Relaxed point defects in ZnIn2P4S12 (P2)

Each is one defect in a periodic cell, named by the atoms that it adds and removes. Nearby atoms may have rearranged, and its site needn't be the most stable one. Unless it was free, the lattice is the bulk crystal's, which may come from another functional.

One interstitial P atom (In6P13S36Zn3, charge +5), loosely relaxed in r2SCAN+rVV10:
58
Lattice="8.0011 0 -6.5233 0 10.476 0 10.1073 0 6.5825" pbc="T T T"
Zn 8.007 7.086 -6.449
P 8.065 0.053 -5.386
S 9.108 5.419 -4.88
S 9.052 8.812 -4.872
S 6.163 0.176 -4.817
S 9.036 1.772 -4.804
S 4.893 5.201 -1.88
S 8.162 3.685 -1.846
S 14.316 3.682 -1.821
S 14.017 0.109 -1.658
S 11.109 1.689 -1.704
S 14.269 7.109 -1.704
S 5.306 9.137 -1.749
S 2.154 0.107 -1.576
S 2.002 3.58 -1.625
S 11.083 5.407 -1.622
S 2.02 6.981 -1.645
S 11.077 8.78 -1.523
S 7.977 7.044 -1.446
S 5.519 2.134 -1.155
P 12.095 0.053 -1.068
S 8.218 0.582 -1.115
P 3.034 5.279 -1.149
P 9.136 5.358 -1.144
P 15.159 5.36 -1.124
P 6.2 0.206 -0.898
In 12.41 3.309 -0.173
Zn 5.999 6.316 -0.188
Zn 12.382 7.133 -0.215
In 3.149 8.699 -0.049
In 15.191 9.038 0.049
In 3.135 1.954 0.118
P 7.655 2.64 0.112
In 17.893 3.483 0.131
In 9.171 8.733 0.298
P 8.998 5.053 1.041
P 3.06 5.275 1.08
P 15.08 5.351 1.088
P 12.103 0.043 1.17
S 9.67 3.114 1.235
S 6.976 4.604 1.246
P 6.087 10.394 1.306
S 13.039 5.379 1.436
S 4.291 6.902 1.469
S 13.088 8.778 1.616
S 13.068 1.712 1.737
S 15.902 3.643 1.735
S 16.075 7.047 1.658
S 4.091 10.45 1.716
S 4 3.661 1.805
S 6.994 8.67 1.754
S 9.853 6.597 1.917
S 10.206 10.425 1.868
S 6.994 1.613 2.011
S 9.229 1.713 4.882
S 9.159 5.386 5.012
S 9.317 8.847 4.969
P 10.233 0.113 5.503

One interstitial P atom (In6P13S36Zn3, charge -1), loosely relaxed in r2SCAN+rVV10:
58
Lattice="8.0011 0 -6.5233 0 10.476 0 10.1073 0 6.5825" pbc="T T T"
In 7.968 3.364 -6.466
Zn 8.031 6.964 -6.46
P 8.03 0.037 -5.43
S 6.105 0.113 -4.891
S 9.091 1.639 -4.872
S 6.212 7.017 -4.88
S 9.011 8.791 -4.906
S 9.144 5.331 -4.825
S 6.103 3.586 -4.74
S 11.217 1.465 -1.866
S 7.963 0.24 -1.702
S 4.981 1.703 -1.685
S 7.975 3.744 -1.709
S 5.127 8.806 -1.657
S 4.949 5.34 -1.591
S 10.949 5.35 -1.569
S 1.976 6.952 -1.572
S 11.186 8.623 -1.605
S 14.11 10.374 -1.635
S 2.105 3.54 -1.522
S 14.269 3.532 -1.464
S 7.992 7.005 -1.513
S 14.019 6.87 -1.332
P 6.034 0.096 -1.132
P 12.177 10.35 -1.134
P 2.994 5.255 -1.039
P 9.02 5.279 -0.97
P 15.074 5.233 -0.737
In 9.04 9.034 -0.183
In 12.16 3.161 -0.109
In 3.024 8.926 -0.062
In 6.034 3.392 0.005
Zn 6.06 7.048 0.076
In 15.161 8.806 0.14
Zn 11.901 6.858 0.279
S 9.874 2.761 0.857
P 5.962 0.069 1.097
P 12.113 10.367 1.116
P 3.092 5.306 1.162
P 9.012 5.516 1.266
P 15.152 5.281 1.466
S 4.038 0.086 1.616
S 4.064 7.059 1.591
S 9.821 7.337 1.634
S 7 8.856 1.575
S 13.198 1.478 1.656
S 6.959 1.685 1.726
S 7.038 5.316 1.71
S 13.063 8.615 1.668
S 10.213 10.326 1.724
S 4.058 3.668 1.758
S 12.218 4.951 1.816
P 10.282 4.131 2.344
S 12.068 0.045 4.84
S 9.143 1.645 4.87
S 9.197 8.744 4.976
S 9.009 5.326 5.109
P 10.156 0.019 5.444

One interstitial P atom (In6P13S36Zn3, charge -3), relaxed in r2SCAN+rVV10:
58
Lattice="8.0011 0 -6.5233 0 10.476 0 10.1073 0 6.5825" pbc="T T T"
P 7.963 10.459 -5.392
S 8.979 5.293 -5.095
S 6.106 3.512 -4.883
S 8.922 8.711 -4.915
S 6.066 0.013 -4.783
S 8.984 1.606 -4.831
S 8.328 6.868 -2.168
S 11.081 4.995 -1.961
S 2.071 7.028 -1.657
S 11.019 8.963 -1.694
S 5 1.61 -1.574
S 8.087 3.529 -1.614
S 4.998 5.228 -1.647
S 14.065 0.069 -1.453
S 7.98 0.155 -1.533
S 11.175 1.705 -1.537
S 14.12 3.499 -1.455
S 14.156 6.945 -1.539
S 5.173 8.745 -1.5
P 9.127 5.218 -1.352
P 3.005 5.277 -1.172
P 12.119 0.04 -0.962
P 15.081 5.168 -0.99
P 6.116 0.053 -0.928
Zn 11.878 6.94 -0.94
Zn 6.502 6.984 -0.582
In 5.996 3.327 0.101
In 3.108 8.828 0.14
In 12.103 3.376 0.245
In 15.011 8.861 0.188
In 8.86 8.821 0.44
P 9.4 5.489 0.836
P 2.983 5.218 1.026
P 15.213 5.162 1.208
S 10.89 6.819 1.169
P 5.838 0.04 1.335
P 12.088 0.054 1.284
S 3.627 3.406 1.479
S 9.897 3.658 1.53
P 7.516 6.41 1.461
S 3.844 0.312 1.556
S 4.002 6.863 1.627
S 16.172 6.93 1.625
S 10.201 0.216 1.85
S 6.938 1.622 1.831
S 13.194 1.661 1.799
S 13.32 5.238 1.803
S 13.07 8.835 1.846
S 6.644 4.649 2.098
S 6.412 8.853 2.188
S 12.142 3.649 4.748
S 9.128 1.598 4.889
S 9.015 5.25 4.901
S 9.12 8.729 4.996
S 12.062 10.458 4.968
P 10.143 10.446 5.489
In 10.201 3.308 6.501
Zn 10.118 6.987 6.476

One interstitial P atom (In6P13S36Zn3, charge +2, atomic moments summing to 0.5 μB), relaxed in r2SCAN+rVV10:
58
Lattice="8.0011 0 -6.5233 0 10.476 0 10.1073 0 6.5825" pbc="T T T"
P 7.989 0.017 -5.427
S 6.057 0.07 -4.878
S 9.071 5.263 -4.885
S 6.042 7.009 -4.901
S 8.961 8.746 -4.919
S 9.03 1.62 -4.832
S 5.976 3.594 -4.808
S 7.947 10.277 -1.823
S 14.015 0.112 -1.656
S 5.071 1.577 -1.721
S 2.106 3.529 -1.646
S 8.147 3.451 -1.602
S 14.204 3.587 -1.591
S 11.059 5.223 -1.551
S 4.989 5.258 -1.562
S 8.034 6.779 -1.645
S 2.017 6.932 -1.59
S 5.073 8.66 -1.599
S 11.162 8.714 -1.615
S 11.032 1.641 -1.486
S 14.092 6.984 -1.52
P 6.045 10.404 -1.151
P 2.99 5.21 -1.066
P 12.141 10.407 -1.056
P 9.088 5.146 -1.038
P 15.114 5.272 -1.012
In 8.99 8.651 -0.11
In 0.027 3.328 0.006
In 5.917 3.317 0.021
Zn 0.039 6.978 0.025
In 2.997 8.898 -0.012
In 15.161 8.902 0.038
P 9.331 1.584 0.051
In 12.28 3.473 0.148
Zn 5.955 6.913 0.09
Zn 12.146 6.962 0.059
P 3.047 5.23 1.139
P 6.032 10.423 1.085
P 12.137 0.008 1.156
P 9.109 5.235 1.173
P 15.198 5.274 1.195
S 10.094 0.027 1.559
S 4.017 6.964 1.641
S 10.09 6.987 1.597
S 7.009 8.693 1.611
S 4.128 0.055 1.664
S 7.053 1.601 1.688
S 3.974 3.563 1.746
S 7.134 5.232 1.662
S 13.21 5.347 1.727
S 13.01 8.742 1.703
S 13.086 1.63 1.793
S 10.158 3.684 1.879
S 12.063 0.049 4.876
S 9.105 1.645 4.887
S 9.186 8.754 4.937
S 9.078 5.32 4.986
P 10.144 0.025 5.449

One interstitial P atom (In6P13S36Zn3, charge +4, atomic moments summing to 0.6 μB), loosely relaxed in r2SCAN+rVV10:
58
Lattice="8.0011 0 -6.5233 0 10.476 0 10.1073 0 6.5825" pbc="T T T"
Zn 8.017 7.052 -6.469
P 8.056 0.039 -5.366
S 9.108 5.368 -4.892
S 9.018 8.779 -4.859
S 6.158 0.159 -4.777
S 9.078 1.741 -4.825
S 14.331 3.685 -1.826
S 4.936 5.215 -1.804
S 11.131 1.7 -1.655
S 8.236 3.699 -1.703
S 14.268 7.1 -1.654
S 2.068 0.054 -1.598
S 14.073 0.127 -1.589
S 11.158 5.394 -1.564
S 8.099 7.052 -1.551
S 5.189 8.845 -1.621
S 11.158 8.796 -1.571
S 8.08 0.245 -1.495
S 5.252 1.823 -1.53
P 12.137 0.061 -1.064
P 3.061 5.273 -1.145
P 9.198 5.385 -1.102
P 15.168 5.356 -1.1
P 6.139 0.094 -1.023
Zn 5.951 6.749 -0.324
Zn 12.328 7.117 -0.164
In 12.48 3.27 -0.149
In 3.208 1.901 0.012
In 3.078 8.686 -0.009
In 17.941 3.474 0.133
In 9.099 8.932 0.064
In 15.174 9.007 0.109
P 7.747 2.927 0.432
P 3.07 5.245 1.077
P 9.068 5.269 1.109
P 15.107 5.319 1.115
P 12.078 0.038 1.169
P 6.083 10.396 1.208
S 7.025 4.824 1.321
S 9.669 3.301 1.447
S 13.076 5.332 1.479
S 4.218 6.886 1.533
S 13.044 8.758 1.638
S 4.038 3.615 1.736
S 15.943 3.61 1.742
S 16.088 7.017 1.684
S 7.01 8.666 1.669
S 4.1 10.441 1.696
S 10.157 0.004 1.784
S 13.069 1.68 1.777
S 9.938 6.832 1.886
S 6.977 1.525 2.128
S 9.189 1.702 4.917
S 12.114 3.59 4.935
S 9.158 5.377 4.999
S 12.098 6.953 4.956
S 9.265 8.825 4.997
P 10.185 0.088 5.52

One interstitial P atom (In6P13S36Zn3, charge -2, atomic moments summing to 0.6 μB), relaxed in r2SCAN+rVV10:
58
Lattice="8.0011 0 -6.5233 0 10.476 0 10.1073 0 6.5825" pbc="T T T"
P 7.962 10.466 -5.381
S 8.965 5.314 -5.068
S 6.057 3.524 -4.862
S 8.919 8.719 -4.903
S 6.056 0.027 -4.794
S 8.993 1.605 -4.816
S 8.364 6.922 -2.087
S 11.084 4.988 -1.936
S 4.974 5.213 -1.654
S 2.055 7.031 -1.652
S 11.019 8.943 -1.689
S 5.045 1.605 -1.616
S 8.045 3.561 -1.63
S 14.152 6.945 -1.558
S 1.971 10.475 -1.595
S 14.06 0.03 -1.514
S 8.01 0.067 -1.479
S 11.163 1.696 -1.549
S 14.129 3.49 -1.457
S 5.169 8.739 -1.491
P 9.128 5.21 -1.337
P 2.975 5.28 -1.16
P 12.125 0.04 -0.99
P 15.073 5.172 -0.992
P 6.107 0.04 -0.927
Zn 11.898 6.923 -0.905
Zn 6.451 6.916 -0.604
In 0.064 3.316 -0.041
In 5.929 3.353 0.095
In 3.088 8.834 0.132
In 12.113 3.37 0.221
In 15.028 8.859 0.174
In 8.968 8.874 0.358
P 9.374 5.452 0.842
P 2.966 5.23 1.042
P 15.182 5.179 1.207
S 10.781 6.89 1.172
P 12.09 0.03 1.255
P 5.922 0.084 1.313
S 3.601 3.411 1.49
P 7.494 6.352 1.452
S 9.922 3.662 1.561
S 3.98 6.878 1.634
S 16.148 6.936 1.649
S 3.939 0.197 1.671
S 10.178 0.167 1.82
S 13.147 1.648 1.808
S 6.946 1.707 1.803
S 13.274 5.246 1.78
S 13.057 8.812 1.809
S 6.768 8.913 2.019
S 6.565 4.674 2.119
S 12.129 3.643 4.776
S 9.14 1.605 4.891
S 9.011 5.247 4.914
S 9.135 8.733 5.006
P 10.151 10.457 5.5
Zn 10.102 6.988 6.488

One interstitial S atom (In6P12S37Zn3, charge +2), loosely relaxed in r2SCAN+rVV10:
58
Lattice="8.0011 0 -6.5233 0 10.476 0 10.1073 0 6.5825" pbc="T T T"
In 7.99 3.308 -6.493
P 7.944 0.009 -5.383
S 8.955 5.321 -4.877
S 8.892 8.726 -4.883
S 6.026 0.069 -4.803
S 9.006 1.607 -4.807
S 8.606 3.635 -2.058
S 14.344 3.618 -1.824
S 11.18 1.645 -1.692
S 8.121 7.03 -1.734
S 7.947 10.359 -1.692
S 14.07 0.048 -1.556
S 5.113 1.644 -1.558
S 2.112 3.512 -1.583
S 2.065 6.913 -1.576
S 14.219 7.016 -1.614
S 11.146 8.756 -1.564
S 11.197 5.431 -1.505
S 5.047 8.718 -1.544
S 5.015 5.169 -1.4
P 9.195 5.435 -1.216
P 15.177 5.29 -1.09
P 12.141 10.471 -1.056
P 2.992 5.19 -0.992
P 6.064 10.432 -1.01
S 8.37 2.604 -0.197
In 12.466 3.247 -0.166
Zn 12.264 7.064 -0.048
In 2.943 8.881 0.036
Zn 5.845 7.009 0.06
Zn 18.085 7.028 0.069
In 9.06 8.853 0.06
In 15.135 8.906 0.115
In 5.673 3.205 0.398
P 8.907 5.32 0.991
P 15.118 5.215 1.122
S 9.66 3.358 1.229
P 2.947 5.266 1.222
P 5.966 10.367 1.235
P 12.012 10.471 1.169
S 13.091 5.225 1.518
S 6.976 5.326 1.561
S 10.077 0.004 1.726
S 15.981 3.529 1.716
S 10.014 6.8 1.721
S 16.032 6.935 1.716
S 3.94 6.973 1.723
S 6.962 8.627 1.66
S 12.972 8.714 1.669
S 4.037 10.446 1.738
S 13.003 1.638 1.77
S 6.882 1.495 2.02
S 3.747 3.581 1.969
S 12.069 0.05 4.936
S 9.109 1.629 4.906
S 9.162 5.312 4.995
S 9.182 8.745 4.988
P 10.146 0.015 5.489

One interstitial S atom (In6P12S37Zn3, charge +4), loosely relaxed in r2SCAN+rVV10:
58
Lattice="8.0011 0 -6.5233 0 10.476 0 10.1073 0 6.5825" pbc="T T T"
P 8.081 0.054 -5.405
S 9.091 1.771 -4.887
S 9.134 5.399 -4.903
S 9.062 8.812 -4.867
S 6.185 0.175 -4.826
S 5.883 3.663 -4.796
S 4.938 5.138 -1.809
S 5.266 1.708 -1.688
S 14.206 3.602 -1.674
S 14.208 7.036 -1.653
S 5.095 8.764 -1.676
S 8.088 10.431 -1.678
S 2.081 0.043 -1.642
S 14.056 0.079 -1.638
S 11.093 1.604 -1.617
S 10.988 5.21 -1.634
S 8.069 6.923 -1.455
S 11.189 8.688 -1.465
S 8.103 3.481 -1.348
P 3.045 5.262 -1.164
P 6.172 10.439 -1.169
P 15.093 5.287 -1.085
P 12.148 0.011 -1.022
P 9.136 5.27 -0.913
Zn 5.889 6.779 -0.438
In 3.197 1.921 -0.083
In 12.213 3.319 0.004
Zn 0.008 6.992 0
Zn 12.42 7.172 0.006
In 3.053 8.719 -0.003
In 17.883 3.439 0.09
In 15.191 9.02 0.058
In 9.143 8.88 0.153
S 6.686 3.357 0.266
P 6.123 0.046 1.04
P 3.08 5.279 1.053
P 15.126 5.348 1.125
P 12.146 0.04 1.207
P 9.272 5.166 1.278
S 7.305 1.739 1.539
S 4.272 6.924 1.468
S 4.178 0.134 1.626
S 7.171 4.987 1.6
S 13.119 5.402 1.558
S 16.159 7.046 1.631
S 13.183 1.666 1.75
S 4.003 3.62 1.728
S 13.158 8.791 1.704
S 10.192 3.508 1.793
S 7.082 8.964 1.816
S 10.238 10.467 1.827
S 9.925 6.947 1.889
S 9.176 1.662 4.861
S 12.105 3.583 4.909
S 12.111 6.942 4.921
S 9.088 5.309 4.965
S 9.286 8.791 4.977
P 10.195 0.068 5.479

One interstitial S atom (In6P12S37Zn3, charge -2), loosely relaxed in r2SCAN+rVV10:
58
Lattice="8.0011 0 -6.5233 0 10.476 0 10.1073 0 6.5825" pbc="T T T"
P 8.031 0.008 -5.397
S 6.465 6.992 -5.187
S 9.057 5.276 -5.062
S 9.078 1.633 -4.875
S 6.172 3.524 -4.893
S 8.992 8.785 -4.862
S 6.103 0.091 -4.83
S 10.719 5.137 -2.176
S 7.958 3.607 -1.753
S 2.061 6.951 -1.65
S 5.029 1.634 -1.603
S 11.11 1.592 -1.618
S 14.224 6.922 -1.566
S 7.973 7.029 -1.554
S 11.003 8.767 -1.577
S 14.018 10.365 -1.583
S 7.971 0.033 -1.494
S 5.021 5.26 -1.507
S 5.08 8.737 -1.546
S 14.019 3.534 -1.435
P 8.949 5.252 -1.205
P 3.045 5.208 -1.113
P 6.025 0 -1.013
Zn 11.991 6.718 -0.965
P 12.11 10.434 -1.006
P 15.066 5.134 -0.934
In 0.1 3.304 -0.072
In 2.998 8.875 0.033
In 6.116 3.307 0.102
In 11.841 3.233 0.233
Zn 6.073 6.857 0.165
In 9.011 8.809 0.194
In 15.08 8.827 0.229
S 11.503 5.568 0.93
P 9.295 5.254 1.044
P 3.033 5.185 1.082
P 12.088 10.438 1.226
P 5.898 10.465 1.209
P 15.417 5.276 1.276
S 7.061 5.166 1.48
S 9.588 3.32 1.628
S 3.981 6.93 1.607
S 3.968 0.064 1.714
S 10.149 0.077 1.737
S 13.122 1.617 1.741
S 3.913 3.504 1.654
S 6.856 8.739 1.722
S 12.991 8.701 1.738
S 6.974 1.554 1.817
S 9.356 7.074 2.063
S 13.821 5.615 2.274
S 12.208 3.575 4.808
S 8.975 5.076 4.814
S 12.059 0.003 4.901
S 9.13 1.608 4.883
S 9.106 8.788 4.935
P 10.142 10.466 5.475
Zn 10.088 6.806 6.101

One interstitial S atom (In6P12S37Zn3, charge -4), loosely relaxed in r2SCAN+rVV10:
58
Lattice="8.0011 0 -6.5233 0 10.476 0 10.1073 0 6.5825" pbc="T T T"
In 8.034 3.285 -6.474
P 8.014 10.45 -5.338
S 8.985 5.291 -5.051
S 6.074 6.95 -4.9
S 8.971 8.699 -4.908
S 6.1 0.025 -4.77
S 9.07 1.58 -4.788
S 6.073 3.506 -4.79
S 10.697 5.408 -2.461
S 11.062 8.976 -1.834
S 5.058 1.545 -1.714
S 11.162 1.745 -1.677
S 8.105 3.557 -1.746
S 4.947 5.258 -1.604
S 14.291 6.979 -1.556
S 5.117 8.673 -1.596
S 14.065 0.039 -1.547
S 8.035 10.337 -1.519
S 13.889 3.643 -1.422
Zn 12 6.851 -1.306
S 8.088 6.835 -1.233
P 12.097 0.1 -1.097
P 2.981 5.204 -1.138
P 6.126 10.407 -1.101
P 9.336 4.996 -0.905
P 14.999 5.152 -0.867
In 6.175 3.244 -0.124
In 3.036 8.832 -0.067
Zn 6.158 6.861 0.18
In 14.971 8.874 0.214
In 11.506 3.705 0.311
In 9.404 8.322 0.401
S 11.224 6.617 0.755
P 2.989 5.194 1.051
P 5.927 10.434 1.107
P 12.035 0.112 1.159
P 15.157 5.175 1.343
P 8.843 5.245 1.548
S 3.976 6.935 1.531
S 3.972 0.082 1.561
S 3.841 3.494 1.557
S 6.741 4.994 1.622
S 10.072 10.468 1.632
S 6.925 1.573 1.731
S 12.862 1.842 1.707
S 6.852 8.744 1.729
S 13.083 9.007 1.881
S 13.368 5.182 2.099
S 9.715 3.6 2.267
S 8.906 6.921 2.658
S 12.006 0.024 4.914
S 12.152 3.525 4.896
S 12.073 6.925 4.922
S 9.079 1.583 4.972
S 8.982 5.118 5.12
S 9.102 8.747 5.077
P 10.113 10.456 5.55
Zn 10.051 6.907 6.501

One interstitial S atom (In6P12S37Zn3, charge +1, atomic moments summing to 0.7 μB), loosely relaxed in r2SCAN+rVV10:
58
Lattice="8.0011 0 -6.5233 0 10.476 0 10.1073 0 6.5825" pbc="T T T"
P 7.954 10.469 -5.395
S 9.018 5.293 -4.914
S 8.903 8.712 -4.893
S 6.038 0.062 -4.818
S 9.012 1.6 -4.829
S 8.463 3.744 -2.202
S 11.144 1.676 -1.665
S 14.213 3.598 -1.67
S 8.13 7.039 -1.677
S 7.884 10.37 -1.706
S 14.051 0.059 -1.564
S 4.904 1.507 -1.572
S 2.101 3.502 -1.62
S 11.202 5.435 -1.555
S 2.053 6.891 -1.587
S 5.026 5.167 -1.472
S 14.158 7.001 -1.549
S 5.067 8.63 -1.531
S 11.133 8.794 -1.547
P 9.21 5.421 -1.206
P 12.124 0.039 -1.043
P 3.008 5.171 -1.035
P 15.111 5.266 -1.044
P 5.982 10.396 -1.017
S 8.167 2.581 -0.523
In 12.215 3.347 0.011
In 2.961 8.843 0.026
In 18.088 3.306 0.07
Zn 5.96 6.941 0.093
Zn 18.071 6.986 0.064
Zn 12.14 7.056 0.068
In 9.066 8.912 0.082
In 15.098 8.905 0.105
In 5.777 3.189 0.225
P 9.068 5.25 1.022
P 12.027 0.037 1.181
P 3.009 5.222 1.174
P 15.132 5.236 1.163
P 5.961 10.366 1.234
S 10.02 3.591 1.626
S 7.107 5.284 1.564
S 13.143 5.285 1.648
S 10.054 6.933 1.614
S 10.09 0.094 1.72
S 16.022 3.553 1.744
S 3.985 6.933 1.685
S 16.09 6.958 1.701
S 6.973 8.63 1.657
S 12.983 8.754 1.695
S 13.062 1.644 1.78
S 4.034 10.4 1.758
S 3.854 3.542 1.865
S 6.911 1.485 1.953
S 12.053 0.011 4.929
S 9.105 1.61 4.902
S 9.096 5.284 4.991
S 9.161 8.72 4.989
P 10.131 10.463 5.481

One interstitial S atom (In6P12S37Zn3, charge +3, atomic moments summing to 0.6 μB), loosely relaxed in r2SCAN+rVV10:
58
Lattice="8.0011 0 -6.5233 0 10.476 0 10.1073 0 6.5825" pbc="T T T"
Zn 7.999 7.022 -6.517
P 8.052 0.038 -5.403
S 9.079 1.74 -4.878
S 9.1 5.408 -4.914
S 9.03 8.795 -4.873
S 6.153 0.151 -4.831
S 8.184 3.734 -1.766
S 4.956 5.128 -1.752
S 5.161 1.661 -1.706
S 14.234 3.624 -1.675
S 2.068 0.036 -1.62
S 8.059 0.113 -1.588
S 14.067 0.112 -1.627
S 11.11 1.677 -1.622
S 11.141 5.39 -1.588
S 2.012 6.94 -1.642
S 14.197 7.046 -1.629
S 5.141 8.758 -1.611
S 11.168 8.784 -1.558
S 8.114 7.026 -1.46
P 6.138 0.016 -1.088
P 12.14 0.055 -1.056
P 3.064 5.262 -1.138
P 9.185 5.312 -1.064
P 15.111 5.311 -1.073
Zn 5.945 6.772 -0.387
Zn 12.234 7.062 -0.063
In 3.229 1.921 -0.041
In 12.262 3.328 0.016
In 3.069 8.702 0.011
In 17.926 3.465 0.098
In 9.125 8.92 0.106
In 15.146 8.985 0.054
S 6.928 3.191 0.402
P 3.063 5.263 1.081
P 15.138 5.339 1.14
P 6.096 10.474 1.147
P 12.125 0.023 1.174
P 9.3 5.154 1.152
S 7.192 4.887 1.524
S 4.248 6.898 1.51
S 13.152 5.363 1.599
S 13.08 8.733 1.634
S 4.121 0.067 1.666
S 10.218 3.506 1.713
S 16.153 7.042 1.65
S 7.015 8.801 1.743
S 10.215 0.012 1.794
S 13.187 1.621 1.754
S 3.949 3.612 1.778
S 16.005 3.642 1.768
S 9.979 6.925 1.786
S 7.167 1.615 1.906
S 9.194 1.681 4.877
S 12.117 3.582 4.931
S 9.098 5.34 4.961
S 9.265 8.799 4.967
P 10.186 0.065 5.485

One interstitial S atom (In6P12S37Zn3, charge -1, atomic moments summing to 0.6 μB), loosely relaxed in r2SCAN+rVV10:
58
Lattice="8.0011 0 -6.5233 0 10.476 0 10.1073 0 6.5825" pbc="T T T"
P 8.01 0.006 -5.405
S 9.037 5.284 -4.978
S 6.289 7.012 -5.04
S 9.062 1.616 -4.851
S 6.134 3.53 -4.851
S 8.975 8.756 -4.899
S 6.087 0.075 -4.836
S 10.718 5.071 -2.063
S 5.012 1.58 -1.653
S 11.075 1.563 -1.694
S 2.098 3.555 -1.696
S 7.948 3.569 -1.671
S 14.326 6.949 -1.685
S 2.026 6.942 -1.604
S 11.01 8.757 -1.631
S 14.017 10.392 -1.649
S 7.977 10.468 -1.552
S 14.114 3.53 -1.543
S 4.995 5.254 -1.482
S 7.985 6.997 -1.543
S 5.08 8.699 -1.55
P 3.007 5.215 -1.063
P 8.922 5.227 -1.129
Zn 12.104 6.775 -1.089
P 12.11 10.433 -1.066
P 15.074 5.156 -0.954
P 6.044 10.447 -1.046
In 0.062 3.297 -0.04
In 11.877 3.266 0.033
In 2.997 8.904 0.016
In 6.005 3.267 0.069
Zn 6.022 6.959 0.112
In 9.041 8.794 0.165
In 15.08 8.866 0.156
S 11.935 5.579 0.803
P 3.015 5.213 1.129
P 8.97 5.207 1.145
P 5.938 10.46 1.177
P 12.087 10.456 1.17
P 15.347 5.26 1.308
S 6.935 5.18 1.545
S 3.973 6.95 1.643
S 4.01 0.064 1.698
S 10.149 0.053 1.704
S 13.074 1.666 1.663
S 9.682 3.415 1.676
S 3.896 3.524 1.703
S 6.902 8.738 1.711
S 13.019 8.745 1.709
S 7 1.574 1.758
S 9.505 6.985 1.981
S 13.717 5.465 2.38
S 12.06 0.031 4.892
S 9.112 1.6 4.885
S 9.035 5.155 4.959
S 9.147 8.753 4.965
P 10.143 10.468 5.47
Zn 10.133 6.905 6.397

One interstitial S atom (In6P12S37Zn3, charge -3, atomic moments summing to 0.7 μB), loosely relaxed in r2SCAN+rVV10:
58
Lattice="8.0011 0 -6.5233 0 10.476 0 10.1073 0 6.5825" pbc="T T T"
In 8.016 3.28 -6.455
P 7.989 10.462 -5.355
S 8.986 5.295 -4.961
S 6.098 6.967 -4.926
S 8.952 8.714 -4.9
S 6.08 0.041 -4.793
S 9.059 1.581 -4.787
S 6.072 3.524 -4.767
S 10.653 5.076 -2.137
S 11.046 8.976 -1.885
S 5.002 1.524 -1.7
S 2.036 3.543 -1.658
S 11.18 1.734 -1.601
S 8 3.553 -1.595
S 4.928 5.263 -1.558
S 14.311 6.938 -1.619
S 5.087 8.672 -1.555
S 14.066 10.474 -1.586
S 14.052 3.575 -1.487
S 8.012 10.376 -1.523
Zn 12.005 6.858 -1.383
S 7.996 6.983 -1.371
P 12.115 0.076 -1.085
P 2.963 5.221 -1.097
P 6.106 10.416 -1.076
P 15.069 5.14 -0.909
P 8.977 5.208 -0.948
In 5.97 3.216 -0.039
In 3.005 8.88 -0.021
Zn 6.068 6.983 0.168
In 14.989 8.864 0.177
In 11.848 3.686 0.338
In 9.466 8.405 0.329
S 11.221 6.652 0.662
P 2.963 5.211 1.1
P 5.938 10.438 1.135
P 12.099 0.048 1.184
P 15.185 5.196 1.319
P 8.813 5.194 1.404
S 6.732 5.052 1.534
S 3.991 0.08 1.616
S 3.925 6.944 1.626
S 6.934 1.58 1.746
S 3.806 3.509 1.658
S 6.893 8.741 1.708
S 10.13 10.456 1.669
S 12.983 1.73 1.776
S 13.122 8.916 1.869
S 9.691 3.52 1.991
S 13.398 5.253 2.09
S 8.97 6.834 2.518
S 12.017 0.033 4.914
S 9.091 1.598 4.942
S 12.083 6.946 4.967
S 9.122 8.742 5.05
S 9.059 5.144 5.11
P 10.115 10.465 5.527
Zn 10.081 6.923 6.537

One interstitial S atom (In6P12S37Zn3, charge -5, atomic moments summing to 0.7 μB), loosely relaxed in r2SCAN+rVV10:
58
Lattice="8.0011 0 -6.5233 0 10.476 0 10.1073 0 6.5825" pbc="T T T"
In 8.076 3.32 -6.426
P 7.986 10.45 -5.336
S 8.911 5.308 -4.926
S 6.047 6.979 -4.911
S 8.955 8.711 -4.902
S 6.064 0.014 -4.797
S 6.05 3.539 -4.779
S 9.04 1.566 -4.743
S 10.958 5.17 -2.738
S 11.035 9.053 -1.991
S 5.047 1.493 -1.773
S 11.212 1.794 -1.712
Zn 12 6.895 -1.691
S 14.071 0.002 -1.596
S 2.035 3.605 -1.564
S 14.353 6.97 -1.639
S 5.13 8.646 -1.613
S 8.037 10.309 -1.575
S 4.886 5.288 -1.469
S 1.965 6.932 -1.518
S 7.991 3.478 -1.407
S 14.027 3.59 -1.439
P 12.099 0.12 -1.162
S 8.023 6.778 -1.24
P 6.121 10.385 -1.133
P 15.05 5.157 -0.897
P 2.957 5.23 -0.775
P 9.143 5.031 -0.676
In 3.037 8.836 -0.091
In 5.911 3.253 -0.037
In 11.625 3.817 0.22
Zn 6.077 6.831 0.199
In 9.391 8.372 0.248
In 14.963 8.844 0.166
S 11.254 6.675 0.391
P 12.036 0.101 1.109
P 5.968 10.42 1.079
P 15.136 5.205 1.332
S 4.008 0.077 1.524
S 3.815 3.328 1.501
P 8.724 5.15 1.556
P 3.007 5.21 1.645
S 4.035 7.064 1.576
S 10.071 10.461 1.569
S 6.947 1.559 1.7
S 12.856 1.825 1.67
S 6.927 8.741 1.693
S 6.677 4.991 1.753
S 13.078 8.997 1.843
S 13.357 5.217 2.121
S 9.741 3.552 2.198
S 9.074 6.882 2.516
S 12.013 0.073 4.927
S 9.077 1.618 5.007
S 9.034 5.152 5.14
S 9.126 8.767 5.06
P 10.114 0.006 5.55
Zn 10.11 6.92 6.564
